Relaxed structures from a DFT study of SiCl4 adsorbed on hydroxylated α-Al2O3(0001), with 5.1 terminal OH and 5.1 bridging OH per nm²

They can include metastable forms and reference structures, such as a clean host or a free molecule. Learned potentials proposed many of the starting structures, and made any amorphous part.

A slab (Al56Cl4H28O98Si), relaxed in r2SCAN+rVV10 with the first 56 atoms held:
187
Lattice="12.5758 0 0 -6.2879 10.891 0 0 0 33" pbc="T T F"
H 12.078 0.426 5.001
H 7.579 1.984 5.002
H 3.086 3.545 5.004
H -1.402 5.098 5.001
H 6.686 6.653 5.001
H 2.189 8.203 5
H -2.3 9.76 5
O 7.993 1.371 5.608
O 3.509 2.935 5.607
O -0.982 4.489 5.608
O 7.103 6.043 5.608
O 2.608 7.595 5.608
O -1.886 9.149 5.608
O 6.199 10.703 5.608
H 1.772 1.181 7.071
H 9.855 2.739 7.071
H 5.361 4.297 7.069
H 0.868 5.855 7.068
H -3.622 7.409 7.069
H 4.464 8.963 7.069
H -0.028 10.52 7.068
Al 7.934 1.521 7.303
Al 3.443 3.078 7.303
Al -1.048 4.633 7.303
Al 7.036 6.189 7.303
Al 2.545 7.744 7.303
Al -1.947 9.3 7.302
Al 6.138 10.855 7.303
O 1.209 1.086 7.858
O 9.293 2.642 7.858
O 4.803 4.198 7.859
O 0.311 5.755 7.858
O -4.18 7.31 7.858
O 3.904 8.866 7.857
O -0.588 10.422 7.856
O 10.981 0.625 8.012
O 3.784 1.529 8.037
O 6.489 2.181 8.012
O -0.707 3.085 8.038
O 1.997 3.737 8.011
O 7.378 4.64 8.038
O -2.493 5.293 8.012
O 2.887 6.196 8.038
O 5.591 6.848 8.012
O -1.605 7.752 8.038
O 1.1 8.405 8.012
O 6.479 9.307 8.038
O -3.392 9.96 8.012
O 1.988 10.864 8.038
Al 5.336 1.127 8.858
Al 0.845 2.683 8.858
Al 8.929 4.239 8.858
Al 4.438 5.795 8.858
Al -0.054 7.351 8.858
Al -4.545 8.906 8.858
Al 3.539 10.462 8.858
Al 2.733 0.519 9.204
Al 10.819 2.075 9.204
Al 6.325 3.632 9.202
Al 1.834 5.189 9.2
Al -2.659 6.746 9.202
Al 5.427 8.302 9.205
Al 0.936 9.855 9.202
O 4.305 0.077 10.097
O 6.746 0.547 10.127
O 9.611 0.965 10.142
O -0.187 1.633 10.102
O 2.252 2.103 10.127
O 5.117 2.52 10.136
O 7.898 3.191 10.099
O 10.337 3.66 10.127
O 0.623 4.075 10.137
O 3.407 4.747 10.094
O 5.85 5.217 10.129
O 8.707 5.632 10.14
O -1.088 6.303 10.095
O 1.355 6.77 10.123
O 4.218 7.187 10.14
O 6.998 7.861 10.102
O -3.137 8.328 10.131
O -0.275 8.743 10.138
O 2.51 9.414 10.094
O 4.953 9.887 10.136
O -4.765 10.3 10.147
Al 3.578 3.116 10.947
Al -0.915 4.673 10.945
Al 2.677 7.784 10.949
Al 12.564 0.005 10.972
Al 8.069 1.557 10.953
Al 7.171 6.23 10.955
Al -1.81 9.338 10.959
Al 5.409 1.028 11.462
Al 0.912 2.59 11.461
Al 8.995 4.141 11.458
Al 4.507 5.7 11.461
Al 0.014 7.253 11.458
Al -4.478 8.813 11.467
Al 3.613 10.366 11.464
O 8.361 0.071 12.267
O 11.222 0.493 12.313
O 1.078 0.96 12.329
O 3.866 1.624 12.262
O 6.731 2.044 12.284
O 9.169 2.511 12.324
O -0.632 3.178 12.27
O 2.238 3.602 12.282
O 4.681 4.069 12.31
O 7.463 4.737 12.286
O -2.262 5.157 12.285
O 0.187 5.622 12.309
O 2.969 6.29 12.276
O 5.832 6.714 12.29
O 8.272 7.18 12.325
O -1.524 7.852 12.275
O 1.338 8.26 12.274
O 3.788 8.735 12.315
O 6.564 9.415 12.293
O -3.15 9.826 12.295
O -0.71 10.288 12.322
Al 2.656 0.515 13.204
Al 10.737 2.07 13.224
Al 6.245 3.625 13.22
Al 1.759 5.182 13.225
Al -2.73 6.743 13.222
Al 5.354 8.304 13.228
Al 0.868 9.837 13.222
Al 8.14 1.452 13.547
Al 3.65 3.022 13.537
Al -0.852 4.578 13.531
Al 2.749 7.684 13.543
Al 7.226 6.14 13.552
Al -1.738 9.25 13.564
Al -6.232 10.821 13.596
O 6.983 0.404 14.388
O 9.688 1.056 14.394
O 2.495 1.958 14.371
O 5.19 2.611 14.359
O -2.006 3.527 14.388
O 0.686 4.17 14.357
O 6.081 5.082 14.409
O 8.774 5.734 14.399
O 1.596 6.637 14.405
O 4.298 7.284 14.379
O -2.894 8.192 14.405
O -0.194 8.827 14.383
O 5.192 9.757 14.432
O -4.67 10.394 14.391
O -1.221 6.167 14.532
O 2.365 9.284 14.49
O 7.76 3.042 14.578
O 3.276 4.599 14.564
O 6.87 7.733 14.566
O -2.087 10.844 14.607
O -0.282 1.522 14.668
Al 5.563 1.086 15.122
Al 1.089 2.652 15.104
Al 9.114 4.17 15.066
Al 4.624 5.733 15.116
Al 0.145 7.279 15.115
Al -4.336 8.843 15.124
Al 3.724 10.387 15.118
H -1.734 6.053 15.349
H 1.889 9.183 15.333
H 7.228 2.874 15.377
H 2.782 4.428 15.393
H 6.32 7.627 15.361
H -2.699 10.767 15.357
H -0.874 1.525 15.461
O 5.734 1.404 16.788
O 9.331 4.072 16.772
O 4.575 5.898 16.808
O -0.034 7.312 16.807
O -4.394 8.911 16.822
O 3.385 10.221 16.778
H 10.401 2.865 16.988
O 11.046 2.106 17.083
Cl 1.654 3.117 17.102
H 6.197 0.822 17.389
H 4.745 5.199 17.438
H 0.438 6.739 17.41
H -3.813 8.428 17.407
H 3.845 9.625 17.368
H 8.782 4.4 17.483
Cl 6.14 10.852 18.525
Si 11.193 1.56 18.602
Cl 9.391 1.097 19.423
Cl -0.593 2.986 19.82
